Relaxed structures from a DFT study of N at the Σ5 (210)[001] symmetric tilt grain boundary in fcc Rh

They can include metastable forms and reference structures, such as a clean host or a free molecule. Learned potentials proposed many of the starting structures, and made any amorphous part.

A periodic cell (NRh150), relaxed in r2SCAN with the first 25 atoms held:
151
Lattice="9.5015 -4.2492 0 0 8.4984 0 0 0 26.248" pbc="T T T"
Rh 6.651 -1.635 1.146
Rh 0.95 2.614 1.146
Rh 4.751 2.614 1.146
Rh 8.551 2.614 1.146
Rh 2.85 6.863 1.146
Rh 8.551 -3.368 1.787
Rh 2.85 0.881 1.787
Rh 6.651 0.881 1.787
Rh 0.95 5.13 1.787
Rh 4.751 5.13 1.787
Rh 8.551 -3.421 24.378
Rh 2.85 0.828 24.378
Rh 6.651 0.828 24.378
Rh 0.95 5.077 24.378
Rh 4.751 5.077 24.378
Rh 6.651 -1.704 25.025
Rh 0.95 2.545 25.025
Rh 4.751 2.545 25.025
Rh 8.551 2.545 25.025
Rh 2.85 6.794 25.025
Rh 0.95 0.021 26.214
Rh 4.751 0.021 26.214
Rh 8.551 0.021 26.214
Rh 2.85 4.27 26.214
Rh 6.651 4.27 26.214
Rh 4.751 -0.824 2.687
Rh 8.552 -0.824 2.686
Rh 2.85 3.425 2.686
Rh 6.651 3.426 2.687
Rh 0.95 7.676 2.686
Rh 6.65 -2.55 3.569
Rh 0.95 1.699 3.569
Rh 4.751 1.699 3.569
Rh 8.551 1.698 3.568
Rh 2.85 5.947 3.568
Rh 2.851 0.012 4.368
Rh 6.651 0.012 4.367
Rh 0.95 4.261 4.365
Rh 4.75 4.261 4.366
Rh 8.55 4.262 4.368
Rh 4.752 -1.695 5.234
Rh 8.55 -1.697 5.233
Rh 2.851 2.552 5.232
Rh 6.649 2.554 5.233
Rh 0.95 6.808 5.226
Rh 0.95 0.853 6.108
Rh 4.751 0.855 6.11
Rh 8.553 0.858 6.102
Rh 2.849 5.107 6.102
Rh 6.65 5.104 6.11
Rh 2.852 -0.837 6.894
Rh 6.65 -0.836 6.899
Rh 0.95 3.412 6.892
Rh 4.751 3.413 6.899
Rh 8.549 3.412 6.894
Rh 8.547 -2.544 7.776
Rh 2.856 1.705 7.775
Rh 6.649 1.716 7.777
Rh 0.951 5.958 7.762
Rh 4.753 5.965 7.777
Rh 0.95 -0.005 8.644
Rh 4.757 0.002 8.641
Rh 8.535 0.009 8.612
Rh 2.866 4.259 8.612
Rh 6.645 4.251 8.64
Rh 6.656 -1.686 9.447
Rh 0.95 2.521 9.38
Rh 4.746 2.563 9.447
Rh 8.557 2.557 9.44
Rh 2.845 6.807 9.44
Rh 8.526 -3.445 10.321
Rh 2.875 0.805 10.32
Rh 6.657 0.85 10.329
Rh 0.95 5.105 10.318
Rh 4.744 5.099 10.33
Rh 4.772 -0.852 11.241
Rh 6.629 3.398 11.241
Rh 0.95 7.609 11.224
Rh 8.484 -0.852 11.257
Rh 2.918 3.397 11.257
N 0.95 3.56 11.618
Rh 6.646 -2.591 11.896
Rh 0.95 1.576 11.898
Rh 4.757 1.658 11.895
Rh 8.503 1.736 11.915
Rh 2.899 5.986 11.915
Rh 2.849 -0.008 13.084
Rh 6.629 0 13.111
Rh 4.776 4.248 13.111
Rh 8.556 4.24 13.084
Rh 0.951 4.427 13.302
Rh 6.651 -2.566 14.273
Rh 0.95 1.692 14.287
Rh 4.751 1.683 14.273
Rh 8.535 1.684 14.303
Rh 2.867 5.935 14.302
Rh 4.75 -0.843 14.928
Rh 6.654 3.406 14.928
Rh 0.951 7.657 14.926
Rh 8.541 -0.845 14.965
Rh 2.863 3.404 14.964
Rh 8.552 -3.393 15.83
Rh 2.85 0.856 15.83
Rh 6.642 0.859 15.843
Rh 4.76 5.108 15.843
Rh 0.95 5.125 15.887
Rh 6.65 -1.675 16.72
Rh 0.95 2.579 16.724
Rh 4.751 2.575 16.72
Rh 8.551 2.581 16.728
Rh 2.851 6.83 16.728
Rh 0.951 0.008 17.517
Rh 4.749 0.007 17.517
Rh 8.55 0.011 17.53
Rh 2.853 4.261 17.53
Rh 6.654 4.257 17.517
Rh 8.552 -2.54 18.385
Rh 2.85 1.709 18.385
Rh 6.65 1.709 18.389
Rh 0.95 5.971 18.421
Rh 4.752 5.959 18.389
Rh 2.852 -0.846 19.27
Rh 6.65 -0.848 19.267
Rh 0.95 3.402 19.271
Rh 4.752 3.401 19.266
Rh 8.55 3.404 19.27
Rh 0.951 0.837 20.048
Rh 4.751 0.837 20.049
Rh 6.651 5.086 20.049
Rh 8.55 0.837 20.056
Rh 2.853 5.086 20.056
Rh 4.751 -1.718 20.934
Rh 8.552 -1.719 20.931
Rh 2.851 2.53 20.931
Rh 6.652 2.531 20.934
Rh 0.951 6.783 20.941
Rh 2.851 -0.019 21.801
Rh 6.651 -0.021 21.798
Rh 0.95 4.229 21.8
Rh 4.751 4.229 21.798
Rh 8.551 4.23 21.801
Rh 6.651 -2.589 22.591
Rh 0.951 1.661 22.59
Rh 4.752 1.66 22.591
Rh 8.551 1.66 22.595
Rh 2.852 5.909 22.595
Rh 4.752 -0.865 23.483
Rh 8.551 -0.866 23.481
Rh 2.851 3.383 23.481
Rh 6.651 3.384 23.483
Rh 0.95 7.634 23.482

A periodic cell (NRh149), relaxed in r2SCAN with the first 25 atoms held:
150
Lattice="9.5015 -4.2492 0 0 8.4984 0 0 0 26.248" pbc="T T T"
Rh 6.651 -1.635 1.146
Rh 0.95 2.614 1.146
Rh 4.751 2.614 1.146
Rh 8.551 2.614 1.146
Rh 2.85 6.863 1.146
Rh 8.551 -3.368 1.787
Rh 2.85 0.881 1.787
Rh 6.651 0.881 1.787
Rh 0.95 5.13 1.787
Rh 4.751 5.13 1.787
Rh 8.551 -3.421 24.378
Rh 2.85 0.828 24.378
Rh 6.651 0.828 24.378
Rh 0.95 5.077 24.378
Rh 4.751 5.077 24.378
Rh 6.651 -1.704 25.025
Rh 0.95 2.545 25.025
Rh 4.751 2.545 25.025
Rh 8.551 2.545 25.025
Rh 2.85 6.794 25.025
Rh 0.95 0.021 26.214
Rh 4.751 0.021 26.214
Rh 8.551 0.021 26.214
Rh 2.85 4.27 26.214
Rh 6.651 4.27 26.214
Rh 4.751 -0.815 2.699
Rh 8.554 -0.818 2.705
Rh 2.851 3.432 2.706
Rh 6.654 3.433 2.7
Rh 0.951 7.68 2.699
Rh 6.653 -2.535 3.586
Rh 0.952 1.711 3.587
Rh 4.752 1.715 3.586
Rh 8.554 1.71 3.59
Rh 2.851 5.959 3.59
Rh 2.852 0.031 4.388
Rh 6.651 0.029 4.391
Rh 0.953 4.271 4.412
Rh 4.755 4.277 4.391
Rh 8.555 4.28 4.389
Rh 4.752 -1.674 5.258
Rh 8.551 -1.675 5.27
Rh 2.855 2.573 5.271
Rh 6.655 2.574 5.258
Rh 0.954 6.825 5.26
Rh 0.955 0.882 6.149
Rh 4.751 0.883 6.143
Rh 8.554 0.875 6.149
Rh 2.858 5.124 6.15
Rh 6.659 5.131 6.14
Rh 2.853 -0.807 6.929
Rh 6.647 -0.808 6.942
Rh 4.764 3.441 6.944
Rh 8.559 3.442 6.928
Rh 0.955 3.432 6.965
Rh 8.564 -2.508 7.835
Rh 2.849 1.74 7.84
Rh 6.659 1.743 7.809
Rh 0.957 5.992 7.81
Rh 4.753 5.992 7.809
Rh 4.745 0.042 8.681
Rh 8.56 0.027 8.702
Rh 0.958 0.052 8.71
Rh 2.854 4.275 8.706
Rh 6.669 4.294 8.68
Rh 6.66 -1.648 9.482
Rh 4.755 2.599 9.484
Rh 8.565 2.613 9.472
Rh 2.85 6.867 9.476
Rh 0.954 2.591 9.564
Rh 8.608 -3.358 10.428
Rh 2.796 0.898 10.449
Rh 6.662 0.871 10.356
Rh 0.956 5.13 10.36
Rh 4.755 5.127 10.356
Rh 6.653 3.427 11.243
Rh 8.6 -0.851 11.341
Rh 4.759 -0.82 11.252
Rh 2.824 3.401 11.335
Rh 0.961 7.711 11.287
Rh 6.676 -2.537 11.895
Rh 4.758 1.709 11.896
Rh 8.548 1.714 11.887
Rh 2.873 5.966 11.887
Rh 0.99 1.771 12.936
Rh 8.508 4.168 13.038
Rh 0.975 4.466 13.042
Rh 2.907 -0.044 13.093
Rh 6.615 0.017 13.069
Rh 4.783 4.242 13.075
Rh 6.576 -2.604 14.245
Rh 4.752 1.659 14.264
Rh 8.513 1.699 14.267
Rh 2.889 5.933 14.262
N 0.295 2.005 14.692
Rh 8.509 -0.824 14.769
Rh 2.865 3.37 14.782
Rh 4.767 -0.853 14.907
Rh 6.63 3.396 14.918
Rh 0.981 7.611 14.871
Rh 8.6 -3.445 15.671
Rh 2.85 0.811 15.758
Rh 6.644 0.853 15.82
Rh 0.959 5.118 15.78
Rh 4.731 5.069 15.818
Rh 0.978 2.534 16.494
Rh 6.636 -1.702 16.682
Rh 4.723 2.56 16.694
Rh 8.55 2.572 16.688
Rh 2.851 6.804 16.693
Rh 0.961 -0.023 17.463
Rh 4.744 -0.006 17.491
Rh 8.549 -0.017 17.47
Rh 2.826 4.221 17.464
Rh 6.656 4.24 17.483
Rh 8.554 -2.56 18.328
Rh 2.825 1.693 18.326
Rh 6.652 1.696 18.356
Rh 0.945 5.934 18.351
Rh 4.746 5.933 18.358
Rh 2.842 -0.861 19.237
Rh 6.639 -0.862 19.216
Rh 0.942 3.378 19.197
Rh 4.74 3.381 19.235
Rh 8.549 3.391 19.235
Rh 0.946 0.827 20.009
Rh 4.742 0.826 20.021
Rh 8.548 0.817 20.013
Rh 2.844 5.07 20.015
Rh 6.652 5.075 20.017
Rh 4.746 -1.73 20.907
Rh 8.551 -1.73 20.892
Rh 2.845 2.521 20.896
Rh 6.648 2.522 20.908
Rh 0.945 6.769 20.908
Rh 2.847 -0.027 21.779
Rh 6.645 -0.029 21.772
Rh 0.945 4.22 21.774
Rh 4.75 4.222 21.774
Rh 8.549 4.224 21.779
Rh 6.65 -2.594 22.576
Rh 0.951 1.655 22.573
Rh 4.749 1.657 22.576
Rh 8.547 1.653 22.572
Rh 2.849 5.902 22.573
Rh 4.75 -0.869 23.468
Rh 8.549 -0.875 23.458
Rh 2.85 3.377 23.462
Rh 6.651 3.38 23.468
Rh 0.949 7.628 23.467

A slab (NRh150, net moment 5.9 μB), relaxed in r2SCAN with the first 25 atoms held:
151
Lattice="9.5015 -4.2492 0 0 8.4984 0 0 0 37.74" pbc="T T F"
Rh 8.548 -3.457 17.471
Rh 2.847 0.792 17.471
Rh 6.647 0.792 17.471
Rh 0.946 5.041 17.471
Rh 4.747 5.041 17.471
Rh 6.647 -1.758 18.122
Rh 0.947 2.491 18.122
Rh 4.747 2.491 18.122
Rh 8.548 2.491 18.122
Rh 2.847 6.74 18.122
Rh 0.947 0.028 19.313
Rh 4.747 0.028 19.313
Rh 8.548 0.028 19.313
Rh 2.847 4.278 19.313
Rh 6.647 4.278 19.313
Rh 6.647 -1.56 20.485
Rh 0.947 2.688 20.485
Rh 4.747 2.688 20.485
Rh 8.548 2.688 20.485
Rh 2.847 6.938 20.485
Rh 8.548 -3.306 21.118
Rh 2.847 0.943 21.118
Rh 6.647 0.943 21.118
Rh 0.946 5.192 21.118
Rh 4.747 5.192 21.118
N 8.546 0.044 6.301
Rh 6.608 -0.075 6.415
Rh 0.982 4.174 6.416
Rh 2.87 -0.092 6.494
Rh 4.72 4.157 6.494
Rh 8.546 4.241 6.479
Rh 8.546 1.735 7.181
Rh 6.602 -2.671 7.256
Rh 0.989 1.579 7.256
Rh 4.744 1.614 7.262
Rh 2.847 5.864 7.262
Rh 4.764 -0.958 8.015
Rh 8.546 -0.971 8.032
Rh 2.826 3.291 8.014
Rh 6.632 3.302 8.019
Rh 0.958 7.552 8.019
Rh 8.546 -3.466 8.916
Rh 2.854 0.781 8.926
Rh 6.614 0.795 8.935
Rh 0.977 5.045 8.936
Rh 4.736 5.03 8.926
Rh 6.649 -1.749 9.767
Rh 0.942 2.5 9.768
Rh 4.751 2.494 9.789
Rh 8.546 2.48 9.756
Rh 2.84 6.744 9.79
Rh 0.943 -0.066 10.598
Rh 4.743 -0.076 10.6
Rh 8.547 -0.061 10.581
Rh 2.849 4.173 10.6
Rh 6.648 4.183 10.597
Rh 8.546 -2.62 11.457
Rh 2.844 1.627 11.458
Rh 6.651 1.63 11.459
Rh 0.94 5.878 11.459
Rh 4.748 5.876 11.458
Rh 2.848 -0.929 12.318
Rh 6.649 -0.932 12.319
Rh 0.944 3.317 12.319
Rh 4.744 3.321 12.318
Rh 8.547 3.323 12.319
Rh 0.946 0.762 13.127
Rh 4.748 0.761 13.129
Rh 8.547 0.763 13.124
Rh 2.845 5.011 13.129
Rh 6.647 5.011 13.127
Rh 4.746 -1.78 14.019
Rh 8.547 -1.779 14.019
Rh 2.846 2.469 14.02
Rh 6.648 2.468 14.014
Rh 0.945 6.717 14.014
Rh 2.847 -0.081 14.872
Rh 6.647 -0.082 14.873
Rh 0.947 4.167 14.873
Rh 4.748 4.168 14.872
Rh 8.548 4.167 14.874
Rh 6.647 -2.648 15.671
Rh 0.946 1.601 15.671
Rh 4.747 1.602 15.671
Rh 8.547 1.6 15.673
Rh 2.846 5.852 15.67
Rh 4.746 -0.912 16.568
Rh 8.548 -0.912 16.568
Rh 2.848 3.337 16.568
Rh 6.648 3.337 16.567
Rh 0.947 7.586 16.567
Rh 4.747 -0.757 22.038
Rh 8.548 -0.757 22.037
Rh 2.847 3.493 22.038
Rh 6.648 3.493 22.038
Rh 0.947 7.742 22.038
Rh 6.648 -2.474 22.91
Rh 0.947 1.776 22.91
Rh 4.747 1.776 22.91
Rh 8.548 1.775 22.91
Rh 2.847 6.025 22.91
Rh 2.847 0.09 23.712
Rh 6.648 0.09 23.712
Rh 0.947 4.339 23.712
Rh 4.747 4.339 23.712
Rh 8.548 4.339 23.712
Rh 4.747 -1.618 24.595
Rh 8.547 -1.618 24.595
Rh 2.846 2.631 24.595
Rh 6.647 2.632 24.595
Rh 0.946 6.881 24.595
Rh 0.947 0.937 25.454
Rh 4.747 0.937 25.454
Rh 8.548 0.937 25.454
Rh 2.847 5.186 25.454
Rh 6.648 5.186 25.454
Rh 2.846 -0.752 26.271
Rh 6.647 -0.752 26.271
Rh 0.946 3.498 26.271
Rh 4.746 3.498 26.271
Rh 8.547 3.498 26.271
Rh 8.547 -2.447 27.142
Rh 2.846 1.802 27.142
Rh 6.647 1.803 27.142
Rh 0.946 6.052 27.142
Rh 4.747 6.052 27.142
Rh 0.945 0.113 27.977
Rh 4.746 0.113 27.977
Rh 8.547 0.113 27.977
Rh 2.846 4.362 27.977
Rh 6.646 4.363 27.977
Rh 6.646 -1.592 28.814
Rh 0.946 2.657 28.814
Rh 4.746 2.657 28.814
Rh 8.547 2.657 28.814
Rh 2.846 6.906 28.814
Rh 8.546 -3.331 29.727
Rh 2.845 0.919 29.726
Rh 6.646 0.919 29.726
Rh 0.945 5.168 29.726
Rh 4.745 5.168 29.726
Rh 4.746 -0.763 30.489
Rh 8.547 -0.763 30.489
Rh 2.846 3.486 30.489
Rh 6.646 3.486 30.489
Rh 0.945 7.735 30.489
Rh 6.647 -2.457 31.247
Rh 0.946 1.793 31.247
Rh 4.747 1.793 31.247
Rh 8.547 1.793 31.247
Rh 2.846 6.042 31.247

A slab (NRh149, net moment 6.6 μB), relaxed in r2SCAN with the first 25 atoms held:
150
Lattice="9.5015 -4.2492 0 0 8.4984 0 0 0 37.74" pbc="T T F"
Rh 8.548 -3.457 17.471
Rh 2.847 0.792 17.471
Rh 6.647 0.792 17.471
Rh 0.946 5.041 17.471
Rh 4.747 5.041 17.471
Rh 6.647 -1.758 18.122
Rh 0.947 2.491 18.122
Rh 4.747 2.491 18.122
Rh 8.548 2.491 18.122
Rh 2.847 6.74 18.122
Rh 0.947 0.028 19.313
Rh 4.747 0.028 19.313
Rh 8.548 0.028 19.313
Rh 2.847 4.278 19.313
Rh 6.647 4.278 19.313
Rh 6.647 -1.56 20.485
Rh 0.947 2.688 20.485
Rh 4.747 2.688 20.485
Rh 8.548 2.688 20.485
Rh 2.847 6.938 20.485
Rh 8.548 -3.306 21.118
Rh 2.847 0.943 21.118
Rh 6.647 0.943 21.118
Rh 0.946 5.192 21.118
Rh 4.747 5.192 21.118
Rh 2.845 -0.075 6.493
Rh 6.646 -0.075 6.493
Rh 0.945 4.174 6.493
Rh 4.746 4.174 6.493
Rh 8.546 4.174 6.493
Rh 6.646 -2.635 7.255
Rh 0.945 1.614 7.255
Rh 4.745 1.614 7.255
Rh 8.546 1.614 7.255
Rh 2.845 5.863 7.255
Rh 4.745 -0.954 8.011
Rh 8.545 -0.954 8.011
Rh 2.845 3.295 8.011
Rh 6.645 3.295 8.011
Rh 0.944 7.544 8.011
Rh 8.546 -3.464 8.923
Rh 2.845 0.785 8.923
Rh 6.646 0.785 8.923
Rh 0.945 5.035 8.923
Rh 4.745 5.035 8.923
Rh 6.646 -1.754 9.775
Rh 0.945 2.495 9.775
Rh 4.745 2.495 9.775
Rh 8.546 2.495 9.775
Rh 2.845 6.744 9.775
Rh 0.945 -0.071 10.594
Rh 4.746 -0.071 10.594
Rh 8.547 -0.071 10.595
Rh 2.846 4.179 10.594
Rh 6.646 4.179 10.594
Rh 8.546 -2.624 11.459
Rh 2.845 1.626 11.459
Rh 6.646 1.626 11.459
Rh 0.945 5.875 11.458
Rh 4.746 5.875 11.458
Rh 2.846 -0.931 12.316
Rh 6.647 -0.931 12.316
Rh 0.946 3.318 12.316
Rh 4.747 3.318 12.316
Rh 8.547 3.318 12.316
Rh 0.946 0.76 13.126
Rh 4.746 0.76 13.127
Rh 8.547 0.76 13.127
Rh 2.846 5.01 13.127
Rh 6.647 5.01 13.127
Rh 4.747 -1.781 14.017
Rh 8.547 -1.781 14.017
Rh 2.846 2.468 14.017
Rh 6.647 2.468 14.017
Rh 0.946 6.717 14.018
Rh 2.847 -0.083 14.871
Rh 6.648 -0.083 14.872
Rh 0.947 4.167 14.872
Rh 4.748 4.167 14.872
Rh 8.548 4.167 14.872
Rh 6.647 -2.648 15.67
Rh 0.946 1.601 15.67
Rh 4.746 1.601 15.67
Rh 8.547 1.601 15.67
Rh 2.846 5.85 15.67
Rh 4.747 -0.913 16.567
Rh 8.548 -0.913 16.567
Rh 2.847 3.337 16.567
Rh 6.648 3.337 16.567
Rh 0.947 7.586 16.567
Rh 4.746 -0.756 22.035
Rh 8.548 -0.755 22.037
Rh 2.847 3.494 22.038
Rh 6.647 3.494 22.035
Rh 0.946 7.743 22.036
Rh 6.647 -2.471 22.907
Rh 0.945 1.775 22.907
Rh 4.749 1.773 22.912
Rh 8.548 1.776 22.908
Rh 2.847 6.025 22.906
Rh 2.843 0.092 23.713
Rh 6.648 0.089 23.714
Rh 0.947 4.334 23.729
Rh 4.748 4.337 23.716
Rh 8.547 4.341 23.709
Rh 4.744 -1.615 24.591
Rh 8.541 -1.616 24.598
Rh 2.851 2.632 24.595
Rh 6.649 2.633 24.591
Rh 0.947 6.884 24.588
Rh 4.738 0.941 25.449
Rh 6.651 5.191 25.446
Rh 0.955 0.943 25.452
Rh 8.541 0.937 25.458
Rh 2.852 5.185 25.451
Rh 6.636 -0.754 26.284
Rh 2.847 -0.749 26.275
Rh 0.945 3.501 26.268
Rh 4.752 3.502 26.276
Rh 8.55 3.5 26.262
Rh 8.564 -2.448 27.137
Rh 6.635 1.808 27.134
Rh 0.947 6.056 27.121
Rh 4.743 6.057 27.138
Rh 2.845 1.8 27.178
Rh 0.957 0.125 27.977
Rh 4.752 0.115 27.983
Rh 8.537 0.099 27.968
Rh 2.841 4.36 27.97
Rh 6.654 4.362 27.963
Rh 6.622 -1.613 28.82
Rh 4.757 2.645 28.812
Rh 8.552 2.655 28.782
Rh 2.839 6.896 28.813
Rh 0.949 2.644 28.861
Rh 8.601 -3.304 29.702
Rh 6.633 0.941 29.696
Rh 0.908 5.149 29.695
Rh 4.762 5.152 29.706
Rh 2.75 0.949 29.823
Rh 0.907 7.674 30.437
Rh 8.503 -0.764 30.453
Rh 6.735 3.503 30.477
Rh 2.815 3.601 30.458
Rh 4.818 -0.827 30.602
Rh 6.685 -2.501 31.23
Rh 8.534 1.77 31.231
Rh 2.799 6.025 31.24
N 3.911 0.594 31.34
Rh 4.721 2.232 31.408

A slab (Rh150, net moment 7.9 μB), relaxed in r2SCAN with the first 25 atoms held:
150
Lattice="9.5015 -4.2492 0 0 8.4984 0 0 0 37.74" pbc="T T F"
Rh 8.548 -3.457 17.471
Rh 2.847 0.792 17.471
Rh 6.647 0.792 17.471
Rh 0.946 5.041 17.471
Rh 4.747 5.041 17.471
Rh 6.647 -1.758 18.122
Rh 0.947 2.491 18.122
Rh 4.747 2.491 18.122
Rh 8.548 2.491 18.122
Rh 2.847 6.74 18.122
Rh 0.947 0.028 19.313
Rh 4.747 0.028 19.313
Rh 8.548 0.028 19.313
Rh 2.847 4.278 19.313
Rh 6.647 4.278 19.313
Rh 6.647 -1.56 20.485
Rh 0.947 2.688 20.485
Rh 4.747 2.688 20.485
Rh 8.548 2.688 20.485
Rh 2.847 6.938 20.485
Rh 8.548 -3.306 21.118
Rh 2.847 0.943 21.118
Rh 6.647 0.943 21.118
Rh 0.946 5.192 21.118
Rh 4.747 5.192 21.118
Rh 2.845 -0.075 6.493
Rh 6.646 -0.075 6.493
Rh 0.945 4.174 6.493
Rh 4.746 4.174 6.493
Rh 8.546 4.174 6.493
Rh 6.646 -2.635 7.255
Rh 0.945 1.614 7.255
Rh 4.745 1.614 7.255
Rh 8.546 1.614 7.255
Rh 2.845 5.863 7.255
Rh 4.745 -0.954 8.011
Rh 8.545 -0.954 8.011
Rh 2.845 3.295 8.011
Rh 6.645 3.295 8.011
Rh 0.944 7.545 8.011
Rh 8.546 -3.464 8.923
Rh 2.845 0.785 8.923
Rh 6.646 0.785 8.923
Rh 0.945 5.035 8.923
Rh 4.745 5.035 8.923
Rh 6.646 -1.754 9.775
Rh 0.945 2.495 9.775
Rh 4.746 2.495 9.775
Rh 8.546 2.495 9.775
Rh 2.845 6.744 9.775
Rh 0.945 -0.07 10.594
Rh 4.746 -0.07 10.594
Rh 8.547 -0.07 10.594
Rh 2.846 4.179 10.594
Rh 6.646 4.179 10.594
Rh 8.546 -2.623 11.459
Rh 2.845 1.626 11.459
Rh 6.646 1.626 11.459
Rh 0.945 5.875 11.459
Rh 4.746 5.875 11.459
Rh 2.846 -0.931 12.316
Rh 6.647 -0.931 12.316
Rh 0.946 3.318 12.316
Rh 4.747 3.318 12.316
Rh 8.547 3.318 12.316
Rh 0.946 0.76 13.127
Rh 4.746 0.76 13.127
Rh 8.547 0.76 13.127
Rh 2.846 5.01 13.127
Rh 6.647 5.01 13.127
Rh 4.747 -1.781 14.017
Rh 8.547 -1.781 14.018
Rh 2.846 2.468 14.017
Rh 6.647 2.468 14.018
Rh 0.946 6.718 14.018
Rh 2.847 -0.082 14.872
Rh 6.648 -0.082 14.872
Rh 0.947 4.167 14.872
Rh 4.748 4.167 14.872
Rh 8.548 4.167 14.872
Rh 6.647 -2.648 15.67
Rh 0.946 1.601 15.67
Rh 4.747 1.601 15.67
Rh 8.547 1.601 15.67
Rh 2.846 5.85 15.67
Rh 4.747 -0.912 16.567
Rh 8.548 -0.912 16.567
Rh 2.847 3.337 16.567
Rh 6.648 3.337 16.567
Rh 0.947 7.586 16.567
Rh 4.747 -0.757 22.039
Rh 8.548 -0.757 22.038
Rh 2.847 3.492 22.038
Rh 6.648 3.492 22.038
Rh 0.947 7.741 22.038
Rh 6.648 -2.474 22.91
Rh 0.947 1.775 22.91
Rh 4.747 1.775 22.91
Rh 8.548 1.775 22.91
Rh 2.847 6.024 22.91
Rh 2.847 0.09 23.712
Rh 6.648 0.09 23.712
Rh 0.947 4.339 23.712
Rh 4.747 4.339 23.712
Rh 8.548 4.339 23.712
Rh 4.747 -1.618 24.596
Rh 8.547 -1.618 24.596
Rh 2.846 2.632 24.596
Rh 6.647 2.632 24.596
Rh 0.946 6.881 24.596
Rh 0.947 0.937 25.455
Rh 4.747 0.937 25.455
Rh 8.548 0.937 25.455
Rh 2.847 5.186 25.455
Rh 6.648 5.186 25.455
Rh 2.846 -0.751 26.272
Rh 6.647 -0.751 26.272
Rh 0.946 3.498 26.272
Rh 4.746 3.498 26.272
Rh 8.547 3.498 26.272
Rh 8.547 -2.446 27.142
Rh 2.846 1.803 27.142
Rh 6.647 1.803 27.142
Rh 0.946 6.052 27.142
Rh 4.747 6.052 27.142
Rh 0.945 0.114 27.978
Rh 4.746 0.114 27.978
Rh 8.547 0.114 27.978
Rh 2.845 4.363 27.978
Rh 6.647 4.363 27.978
Rh 6.646 -1.592 28.815
Rh 0.946 2.657 28.815
Rh 4.746 2.658 28.814
Rh 8.547 2.657 28.815
Rh 2.846 6.907 28.815
Rh 8.546 -3.33 29.727
Rh 2.845 0.919 29.727
Rh 6.645 0.919 29.728
Rh 0.945 5.168 29.727
Rh 4.745 5.168 29.728
Rh 4.746 -0.763 30.49
Rh 8.547 -0.763 30.49
Rh 2.845 3.486 30.49
Rh 6.646 3.486 30.49
Rh 0.946 7.735 30.49
Rh 6.647 -2.457 31.248
Rh 0.946 1.792 31.247
Rh 4.746 1.794 31.248
Rh 8.547 1.793 31.247
Rh 2.846 6.042 31.248
